Relaxed crystal structures

Li3Sc5O8 (R-3m), relaxed in r2SCAN:
{"group": "R-3m", "cell": {"a": 6.17, "c": 14.962}, "sites": [["Li", "9d", 0.5, 0, 0.5], ["Sc", "3a", 0, 0, 0], ["Sc", "3b", 0, 0, 0.5], ["Sc", "9e", 0.5, 0, 0], ["O", "6c", 0, 0, 0.257], ["O", "18h", 0.1653, 0.8347, 0.5845]]}

Li3Sc5O8 (P-4m2), relaxed in r2SCAN:
{"group": "P-4m2", "cell": {"a": 4.292, "c": 8.807}, "sites": [["Li", "1c", 0.5, 0.5, 0.5], ["Li", "2g", 0, 0.5, 0.2701], ["Sc", "1a", 0, 0, 0], ["Sc", "1b", 0.5, 0.5, 0], ["Sc", "1d", 0, 0, 0.5], ["Sc", "2g", 0, 0.5, 0.7423], ["O", "2e", 0, 0, 0.2529], ["O", "2f", 0.5, 0.5, 0.2411], ["O", "2g", 0, 0.5, 0.5029], ["O", "2g", 0, 0.5, 0.9946]]}
